Relaxed structures from a DFT study of HCl adsorbed on bare Re(0001)

They can include metastable forms and reference structures, such as a clean host or a free molecule. Learned potentials proposed many of the starting structures, and made any amorphous part.

A slab (ClHRe64), relaxed in r2SCAN+rVV10 with the first 32 atoms held:
66
Lattice="11.0061 0 0 -5.503 9.5315 0 0 0 24" pbc="T T F"
Re 0 1.589 5
Re 2.752 1.589 5
Re 5.503 1.589 5
Re 8.255 1.589 5
Re -1.376 3.971 5
Re 1.376 3.971 5
Re 4.127 3.971 5
Re 6.879 3.971 5
Re -2.752 6.354 5
Re 0 6.354 5
Re 2.752 6.354 5
Re 5.503 6.354 5
Re -4.127 8.737 5
Re -1.376 8.737 5
Re 1.376 8.737 5
Re 4.127 8.737 5
Re 1.376 0.794 7.226
Re 4.127 0.794 7.226
Re 6.879 0.794 7.226
Re 9.63 0.794 7.226
Re 0 3.177 7.226
Re 2.752 3.177 7.226
Re 5.503 3.177 7.226
Re 8.255 3.177 7.226
Re -1.376 5.56 7.226
Re 1.376 5.56 7.226
Re 4.127 5.56 7.226
Re 6.879 5.56 7.226
Re -2.752 7.943 7.226
Re 0 7.943 7.226
Re 2.752 7.943 7.226
Re 5.503 7.943 7.226
Re -0.001 1.587 9.514
Re 2.749 1.591 9.54
Re 5.496 1.594 9.538
Re 8.251 1.592 9.518
Re -1.381 3.973 9.52
Re 1.373 3.975 9.507
Re 4.126 3.969 9.539
Re -2.755 6.356 9.517
Re -0.002 6.357 9.517
Re 2.75 6.358 9.517
Re 5.502 6.356 9.517
Re -4.131 8.742 9.515
Re -1.376 8.737 9.508
Re 1.376 8.739 9.517
Re 4.124 8.738 9.512
Re 6.88 3.974 9.559
Re 1.369 0.787 11.606
Re 4.129 0.763 11.63
Re 6.885 0.765 11.597
Re 9.629 0.801 11.594
Re 0.001 3.174 11.59
Re 2.729 3.193 11.629
Re 8.295 3.152 11.649
Re 1.379 5.547 11.607
Re -1.348 5.577 11.601
Re 4.103 5.582 11.596
Re 6.88 5.607 11.646
Re -2.751 7.944 11.593
Re 2.758 7.949 11.609
Re 5.508 7.938 11.596
Re -0.008 7.953 11.612
Re 5.489 3.168 11.665
H 4.105 2.359 12.688
Cl 6.917 4.006 13.571

A slab (ClHRe64), relaxed in r2SCAN+rVV10 with the first 32 atoms held:
66
Lattice="11.0061 0 0 -5.503 9.5315 0 0 0 24" pbc="T T F"
Re 0 1.589 5
Re 2.752 1.589 5
Re 5.503 1.589 5
Re 8.255 1.589 5
Re -1.376 3.971 5
Re 1.376 3.971 5
Re 4.127 3.971 5
Re 6.879 3.971 5
Re -2.752 6.354 5
Re 0 6.354 5
Re 2.752 6.354 5
Re 5.503 6.354 5
Re -4.127 8.737 5
Re -1.376 8.737 5
Re 1.376 8.737 5
Re 4.127 8.737 5
Re 1.376 0.794 7.226
Re 4.127 0.794 7.226
Re 6.879 0.794 7.226
Re 9.63 0.794 7.226
Re 0 3.177 7.226
Re 2.752 3.177 7.226
Re 5.503 3.177 7.226
Re 8.255 3.177 7.226
Re -1.376 5.56 7.226
Re 1.376 5.56 7.226
Re 4.127 5.56 7.226
Re 6.879 5.56 7.226
Re -2.752 7.943 7.226
Re 0 7.943 7.226
Re 2.752 7.943 7.226
Re 5.503 7.943 7.226
Re -0.003 1.597 9.528
Re 2.751 1.588 9.517
Re 5.501 1.59 9.518
Re 8.25 1.587 9.514
Re -1.371 3.968 9.524
Re 1.366 3.968 9.526
Re 4.125 3.972 9.515
Re 6.875 3.971 9.513
Re -2.754 6.358 9.513
Re -0.002 6.359 9.514
Re 2.749 6.358 9.514
Re 5.5 6.356 9.519
Re -4.129 8.738 9.514
Re -1.378 8.738 9.519
Re 1.373 8.738 9.519
Re 4.123 8.738 9.514
Re 1.383 0.78 11.597
Re 4.129 0.792 11.605
Re 6.881 0.792 11.606
Re 9.626 0.778 11.596
Re 2.765 3.179 11.597
Re 5.504 3.177 11.609
Re 8.241 3.179 11.594
Re -1.384 5.573 11.594
Re 1.387 5.571 11.595
Re 4.127 5.561 11.608
Re 6.879 5.561 11.606
Re -2.751 7.941 11.61
Re 0.002 7.941 11.61
Re 2.751 7.942 11.614
Re 5.503 7.94 11.608
Re -0.002 3.181 11.659
Cl -0.002 3.147 14.361
H 0 4.418 14.593

A slab (ClHRe64), relaxed in r2SCAN+rVV10 with the first 32 atoms held:
66
Lattice="11.0061 0 0 -5.503 9.5315 0 0 0 24" pbc="T T F"
Re 0 1.589 5
Re 2.752 1.589 5
Re 5.503 1.589 5
Re 8.255 1.589 5
Re -1.376 3.971 5
Re 1.376 3.971 5
Re 4.127 3.971 5
Re 6.879 3.971 5
Re -2.752 6.354 5
Re 0 6.354 5
Re 2.752 6.354 5
Re 5.503 6.354 5
Re -4.127 8.737 5
Re -1.376 8.737 5
Re 1.376 8.737 5
Re 4.127 8.737 5
Re 1.376 0.794 7.226
Re 4.127 0.794 7.226
Re 6.879 0.794 7.226
Re 9.63 0.794 7.226
Re 0 3.177 7.226
Re 2.752 3.177 7.226
Re 5.503 3.177 7.226
Re 8.255 3.177 7.226
Re -1.376 5.56 7.226
Re 1.376 5.56 7.226
Re 4.127 5.56 7.226
Re 6.879 5.56 7.226
Re -2.752 7.943 7.226
Re 0 7.943 7.226
Re 2.752 7.943 7.226
Re 5.503 7.943 7.226
Re -0.005 1.587 9.514
Re 2.749 1.598 9.528
Re 5.502 1.588 9.517
Re 8.252 1.59 9.519
Re -1.379 3.971 9.513
Re 1.381 3.968 9.524
Re 4.117 3.968 9.526
Re 6.877 3.972 9.514
Re -2.755 6.356 9.519
Re -0.002 6.358 9.513
Re 2.75 6.359 9.514
Re 5.5 6.358 9.514
Re -4.131 8.738 9.514
Re -1.377 8.739 9.514
Re 1.373 8.738 9.519
Re 4.125 8.738 9.519
Re 1.372 0.778 11.596
Re 4.135 0.78 11.597
Re 6.881 0.792 11.605
Re 9.632 0.792 11.607
Re -0.013 3.179 11.594
Re 5.516 3.179 11.597
Re 8.255 3.177 11.609
Re -1.376 5.561 11.606
Re 1.367 5.573 11.594
Re 4.138 5.572 11.595
Re 6.879 5.561 11.608
Re -2.751 7.94 11.608
Re 0.001 7.941 11.61
Re 2.753 7.941 11.61
Re 5.502 7.943 11.614
Re 2.75 3.181 11.659
Cl 2.749 3.151 14.361
H 2.773 4.423 14.587

A slab (ClHRe64), relaxed in r2SCAN+rVV10 with the first 32 atoms held:
66
Lattice="11.0061 0 0 -5.503 9.5315 0 0 0 24" pbc="T T F"
Re 0 1.589 5
Re 2.752 1.589 5
Re 5.503 1.589 5
Re 8.255 1.589 5
Re -1.376 3.971 5
Re 1.376 3.971 5
Re 4.127 3.971 5
Re 6.879 3.971 5
Re -2.752 6.354 5
Re 0 6.354 5
Re 2.752 6.354 5
Re 5.503 6.354 5
Re -4.127 8.737 5
Re -1.376 8.737 5
Re 1.376 8.737 5
Re 4.127 8.737 5
Re 1.376 0.794 7.226
Re 4.127 0.794 7.226
Re 6.879 0.794 7.226
Re 9.63 0.794 7.226
Re 0 3.177 7.226
Re 2.752 3.177 7.226
Re 5.503 3.177 7.226
Re 8.255 3.177 7.226
Re -1.376 5.56 7.226
Re 1.376 5.56 7.226
Re 4.127 5.56 7.226
Re 6.879 5.56 7.226
Re -2.752 7.943 7.226
Re 0 7.943 7.226
Re 2.752 7.943 7.226
Re 5.503 7.943 7.226
Re 0.003 1.587 9.55
Re 5.499 1.591 9.516
Re 8.252 1.589 9.513
Re -1.377 3.974 9.521
Re 1.373 3.973 9.521
Re 4.122 3.971 9.518
Re 6.878 3.973 9.52
Re -2.756 6.353 9.518
Re -0.004 6.355 9.512
Re 2.751 6.357 9.516
Re 5.503 6.357 9.515
Re -4.127 8.743 9.521
Re -1.377 8.738 9.516
Re 1.375 8.736 9.516
Re 4.12 8.737 9.517
Re 2.751 1.588 9.57
Re 4.179 0.768 11.636
Re 6.879 0.795 11.592
Re 9.595 0.771 11.611
Re -0.028 3.23 11.619
Re 5.53 3.191 11.598
Re 8.247 3.171 11.614
Re -1.366 5.564 11.608
Re 1.382 5.556 11.592
Re 4.129 5.559 11.6
Re 6.872 5.568 11.617
Re -2.751 7.913 11.594
Re 0 7.946 11.601
Re 2.756 7.939 11.606
Re 5.507 7.938 11.602
Re 1.373 0.747 11.671
Re 2.759 3.233 11.656
H -0.039 1.587 12.664
Cl 2.814 1.596 13.556

A slab (ClHRe64), relaxed in rev-vdW-DF2 with the first 32 atoms held:
66
Lattice="11.06 0 0 -5.53 9.5782 0 0 0 24.1176" pbc="T T F"
Re 0 1.597 5.024
Re 2.765 1.597 5.024
Re 5.53 1.597 5.024
Re 8.295 1.597 5.024
Re -1.383 3.99 5.024
Re 1.383 3.99 5.024
Re 4.147 3.99 5.024
Re 6.913 3.99 5.024
Re -2.766 6.385 5.024
Re 0 6.385 5.024
Re 2.766 6.385 5.024
Re 5.53 6.385 5.024
Re -4.147 8.78 5.024
Re -1.383 8.78 5.024
Re 1.383 8.78 5.024
Re 4.147 8.78 5.024
Re 1.383 0.798 7.261
Re 4.147 0.798 7.261
Re 6.913 0.798 7.261
Re 9.677 0.798 7.261
Re 0 3.193 7.261
Re 2.765 3.193 7.261
Re 5.53 3.193 7.261
Re 8.295 3.193 7.261
Re -1.383 5.587 7.261
Re 1.383 5.587 7.261
Re 4.147 5.587 7.261
Re 6.913 5.587 7.261
Re -2.766 7.982 7.261
Re 0 7.982 7.261
Re 2.765 7.982 7.261
Re 5.53 7.982 7.261
Re -0.003 1.595 9.558
Re 2.764 1.604 9.57
Re 5.53 1.595 9.56
Re 8.294 1.597 9.562
Re -1.385 3.99 9.557
Re 1.388 3.987 9.566
Re 4.139 3.987 9.568
Re 6.912 3.991 9.559
Re -2.767 6.386 9.561
Re -0.001 6.388 9.557
Re 2.764 6.389 9.559
Re 5.529 6.389 9.558
Re -4.15 8.78 9.558
Re -1.383 8.781 9.558
Re 1.381 8.78 9.562
Re 4.146 8.78 9.562
Re 1.38 0.782 11.653
Re 4.156 0.783 11.653
Re 6.916 0.795 11.661
Re 9.681 0.795 11.662
Re -0.012 3.194 11.65
Re 2.765 3.195 11.708
Re 5.545 3.194 11.653
Re 8.297 3.192 11.664
Re -1.381 5.587 11.661
Re 1.376 5.599 11.651
Re 4.159 5.598 11.652
Re 6.914 5.588 11.662
Re -2.763 7.979 11.663
Re 0.002 7.979 11.665
Re 2.768 7.98 11.665
Re 5.531 7.981 11.668
Cl 2.765 3.162 14.427
H 2.776 4.447 14.65

A slab (ClHRe64), relaxed in vdW-DF2 with the first 32 atoms held:
66
Lattice="11.3362 0 0 -5.6681 9.8175 0 0 0 24.72" pbc="T T F"
Re 0 1.637 5.15
Re 2.835 1.637 5.15
Re 5.668 1.637 5.15
Re 8.503 1.637 5.15
Re -1.417 4.09 5.15
Re 1.417 4.09 5.15
Re 4.251 4.09 5.15
Re 7.085 4.09 5.15
Re -2.835 6.545 5.15
Re 0 6.545 5.15
Re 2.835 6.545 5.15
Re 5.668 6.545 5.15
Re -4.251 8.999 5.15
Re -1.417 8.999 5.15
Re 1.417 8.999 5.15
Re 4.251 8.999 5.15
Re 1.417 0.818 7.443
Re 4.251 0.818 7.443
Re 7.085 0.818 7.443
Re 9.919 0.818 7.443
Re 0 3.272 7.443
Re 2.835 3.272 7.443
Re 5.668 3.272 7.443
Re 8.503 3.272 7.443
Re -1.417 5.727 7.443
Re 1.417 5.727 7.443
Re 4.251 5.727 7.443
Re 7.085 5.727 7.443
Re -2.835 8.181 7.443
Re 0 8.181 7.443
Re 2.835 8.181 7.443
Re 5.668 8.181 7.443
Re -0.002 1.636 9.803
Re 2.833 1.641 9.81
Re 5.668 1.636 9.805
Re 8.501 1.637 9.806
Re -1.418 4.091 9.804
Re 1.419 4.089 9.809
Re 4.246 4.089 9.81
Re 7.083 4.091 9.805
Re -2.836 6.546 9.806
Re -0.001 6.546 9.803
Re 2.833 6.547 9.803
Re 5.667 6.547 9.804
Re -4.253 9 9.804
Re -1.418 9.001 9.804
Re 1.416 9 9.806
Re 4.25 9 9.806
Re 1.417 0.808 11.949
Re 4.257 0.809 11.949
Re -0.005 3.273 11.948
Re 5.678 3.272 11.95
Re 1.415 5.733 11.948
Re 4.259 5.732 11.948
Re 7.088 0.816 11.954
Re 9.922 0.816 11.954
Re 2.836 3.272 11.973
Re 8.505 3.271 11.956
Re -1.415 5.726 11.954
Re 7.087 5.727 11.955
Re -2.832 8.179 11.955
Re 0.003 8.179 11.956
Re 2.837 8.179 11.956
Re 5.67 8.18 11.957
Cl 2.85 3.294 15.28
H 2.867 4.585 15.353

A slab (ClHRe64), relaxed in RPBE with the first 32 atoms held:
66
Lattice="11.1348 0 0 -5.5674 9.643 0 0 0 24.2808" pbc="T T F"
Re 0 1.608 5.059
Re 2.784 1.608 5.059
Re 5.567 1.608 5.059
Re 8.352 1.608 5.059
Re -1.392 4.018 5.059
Re 1.392 4.018 5.059
Re 4.175 4.018 5.059
Re 6.96 4.018 5.059
Re -2.784 6.428 5.059
Re 0 6.428 5.059
Re 2.784 6.428 5.059
Re 5.567 6.428 5.059
Re -4.175 8.839 5.059
Re -1.392 8.839 5.059
Re 1.392 8.839 5.059
Re 4.175 8.839 5.059
Re 1.392 0.803 7.311
Re 4.175 0.803 7.311
Re 6.96 0.803 7.311
Re 9.743 0.803 7.311
Re 0 3.214 7.311
Re 2.784 3.214 7.311
Re 5.567 3.214 7.311
Re 8.352 3.214 7.311
Re -1.392 5.625 7.311
Re 1.392 5.625 7.311
Re 4.175 5.625 7.311
Re 6.96 5.625 7.311
Re -2.784 8.036 7.311
Re 0 8.036 7.311
Re 2.784 8.036 7.311
Re 5.567 8.036 7.311
Re -0.001 1.607 9.627
Re 2.782 1.607 9.627
Re 5.566 1.607 9.626
Re 8.35 1.607 9.627
Re -1.393 4.019 9.627
Re 1.391 4.018 9.63
Re 4.175 4.019 9.627
Re 6.958 4.018 9.627
Re -2.785 6.429 9.627
Re -0.001 6.429 9.627
Re 2.783 6.429 9.627
Re 5.566 6.429 9.627
Re -4.177 8.84 9.627
Re -1.393 8.84 9.627
Re 1.391 8.84 9.627
Re 4.174 8.84 9.627
Re 1.394 0.803 11.738
Re 4.177 0.802 11.737
Re 6.961 0.802 11.738
Re 9.745 0.802 11.737
Re 0.001 3.212 11.74
Re 2.788 3.212 11.739
Re 5.569 3.213 11.737
Re 8.354 3.213 11.737
Re -1.389 5.623 11.739
Re 1.394 5.624 11.74
Re 4.177 5.623 11.738
Re 6.962 5.623 11.737
Re -2.781 8.034 11.737
Re 0.002 8.034 11.737
Re 2.786 8.034 11.737
Re 5.569 8.034 11.738
H 1.436 3.917 14.645
Cl 1.461 3.869 15.944

A slab (ClHRe64), relaxed in rev-vdW-DF2 with the first 32 atoms held:
66
Lattice="11.06 0 0 -5.53 9.5782 0 0 0 24.1176" pbc="T T F"
Re 0 1.597 5.024
Re 2.765 1.597 5.024
Re 5.53 1.597 5.024
Re 8.295 1.597 5.024
Re -1.383 3.99 5.024
Re 1.383 3.99 5.024
Re 4.147 3.99 5.024
Re 6.913 3.99 5.024
Re -2.766 6.385 5.024
Re 0 6.385 5.024
Re 2.766 6.385 5.024
Re 5.53 6.385 5.024
Re -4.147 8.78 5.024
Re -1.383 8.78 5.024
Re 1.383 8.78 5.024
Re 4.147 8.78 5.024
Re 1.383 0.798 7.261
Re 4.147 0.798 7.261
Re 6.913 0.798 7.261
Re 9.677 0.798 7.261
Re 0 3.193 7.261
Re 2.765 3.193 7.261
Re 5.53 3.193 7.261
Re 8.295 3.193 7.261
Re -1.383 5.587 7.261
Re 1.383 5.587 7.261
Re 4.147 5.587 7.261
Re 6.913 5.587 7.261
Re -2.766 7.982 7.261
Re 0 7.982 7.261
Re 2.765 7.982 7.261
Re 5.53 7.982 7.261
Re 0.004 1.594 9.594
Re 2.766 1.595 9.611
Re 5.528 1.597 9.56
Re 8.295 1.596 9.557
Re -1.382 3.993 9.565
Re 1.381 3.992 9.563
Re 4.144 3.99 9.561
Re 6.913 3.992 9.563
Re -2.768 6.384 9.561
Re -0.001 6.386 9.556
Re 2.766 6.388 9.559
Re 5.532 6.388 9.558
Re -4.145 8.784 9.563
Re -1.381 8.781 9.56
Re 1.383 8.778 9.56
Re 4.142 8.779 9.56
Re 6.915 0.798 11.648
Re 1.39 5.583 11.648
Re -2.764 7.951 11.65
Re 1.382 0.749 11.721
Re 4.199 0.772 11.688
Re 9.642 0.774 11.667
Re -0.027 3.246 11.674
Re 2.772 3.25 11.707
Re 5.559 3.206 11.653
Re 8.289 3.187 11.669
Re -1.372 5.59 11.662
Re 4.151 5.586 11.655
Re 6.907 5.595 11.672
Re 0.001 7.985 11.656
Re 2.771 7.977 11.661
Re 5.534 7.977 11.657
H -0.038 1.594 12.726
Cl 2.829 1.61 13.614

A slab (ClHRe64), relaxed in vdW-DF2 with the first 32 atoms held:
66
Lattice="11.3362 0 0 -5.6681 9.8175 0 0 0 24.72" pbc="T T F"
Re 0 1.637 5.15
Re 2.835 1.637 5.15
Re 5.668 1.637 5.15
Re 8.503 1.637 5.15
Re -1.417 4.09 5.15
Re 1.417 4.09 5.15
Re 4.251 4.09 5.15
Re 7.085 4.09 5.15
Re -2.835 6.545 5.15
Re 0 6.545 5.15
Re 2.835 6.545 5.15
Re 5.668 6.545 5.15
Re -4.251 8.999 5.15
Re -1.417 8.999 5.15
Re 1.417 8.999 5.15
Re 4.251 8.999 5.15
Re 1.417 0.818 7.443
Re 4.251 0.818 7.443
Re 7.085 0.818 7.443
Re 9.919 0.818 7.443
Re 0 3.272 7.443
Re 2.835 3.272 7.443
Re 5.668 3.272 7.443
Re 8.503 3.272 7.443
Re -1.417 5.727 7.443
Re 1.417 5.727 7.443
Re 4.251 5.727 7.443
Re 7.085 5.727 7.443
Re -2.835 8.181 7.443
Re 0 8.181 7.443
Re 2.835 8.181 7.443
Re 5.668 8.181 7.443
Re 0.005 1.633 9.841
Re 5.664 1.636 9.805
Re 8.502 1.635 9.799
Re -1.416 4.093 9.808
Re 1.417 4.092 9.809
Re 4.245 4.09 9.806
Re 7.086 4.092 9.806
Re -2.837 6.543 9.804
Re -0.001 6.546 9.797
Re 2.834 6.548 9.802
Re 5.67 6.548 9.801
Re -4.25 9.006 9.807
Re -1.415 9.002 9.804
Re 1.417 8.997 9.803
Re 4.244 8.999 9.804
Re 2.835 1.635 9.859
Re 7.089 0.818 11.938
Re 5.7 3.287 11.943
Re 1.423 5.722 11.938
Re 4.253 5.727 11.946
Re -2.834 8.148 11.939
Re 0 8.185 11.947
Re 5.672 8.174 11.947
Re 1.421 0.763 12.012
Re 4.302 0.792 11.981
Re 9.877 0.792 11.961
Re -0.032 3.331 11.968
Re 2.843 3.335 12.002
Re 8.491 3.268 11.959
Re -1.403 5.729 11.954
Re 7.079 5.737 11.964
Re 2.84 8.178 11.952
H -0.043 1.631 13.006
Cl 2.91 1.657 14.044

A slab (ClHRe64), relaxed in RPBE with the first 32 atoms held:
66
Lattice="11.1348 0 0 -5.5674 9.643 0 0 0 24.2808" pbc="T T F"
Re 0 1.608 5.059
Re 2.784 1.608 5.059
Re 5.567 1.608 5.059
Re 8.352 1.608 5.059
Re -1.392 4.018 5.059
Re 1.392 4.018 5.059
Re 4.175 4.018 5.059
Re 6.96 4.018 5.059
Re -2.784 6.428 5.059
Re 0 6.428 5.059
Re 2.784 6.428 5.059
Re 5.567 6.428 5.059
Re -4.175 8.839 5.059
Re -1.392 8.839 5.059
Re 1.392 8.839 5.059
Re 4.175 8.839 5.059
Re 1.392 0.803 7.311
Re 4.175 0.803 7.311
Re 6.96 0.803 7.311
Re 9.743 0.803 7.311
Re 0 3.214 7.311
Re 2.784 3.214 7.311
Re 5.567 3.214 7.311
Re 8.352 3.214 7.311
Re -1.392 5.625 7.311
Re 1.392 5.625 7.311
Re 4.175 5.625 7.311
Re 6.96 5.625 7.311
Re -2.784 8.036 7.311
Re 0 8.036 7.311
Re 2.784 8.036 7.311
Re 5.567 8.036 7.311
Re 5.564 1.607 9.626
Re 8.35 1.607 9.622
Re -1.391 4.02 9.63
Re 1.391 4.019 9.63
Re 4.171 4.017 9.628
Re 6.96 4.019 9.628
Re -2.787 6.427 9.626
Re -0.002 6.429 9.621
Re 2.785 6.431 9.625
Re 5.569 6.431 9.624
Re -4.174 8.845 9.631
Re -1.391 8.841 9.626
Re 1.392 8.838 9.626
Re 4.17 8.839 9.626
Re 0.004 1.605 9.66
Re 2.784 1.606 9.679
Re 6.961 0.804 11.723
Re 9.708 0.78 11.743
Re 5.596 3.227 11.729
Re 8.344 3.209 11.744
Re -1.381 5.628 11.738
Re 1.398 5.62 11.723
Re 4.178 5.624 11.731
Re 6.955 5.632 11.746
Re -2.783 8.006 11.725
Re 0.001 8.039 11.732
Re 2.789 8.032 11.736
Re 5.572 8.031 11.733
Re 1.394 0.758 11.802
Re 4.222 0.78 11.767
Re -0.027 3.267 11.75
Re 2.791 3.267 11.787
H -0.039 1.602 12.797
Cl 2.85 1.618 13.741
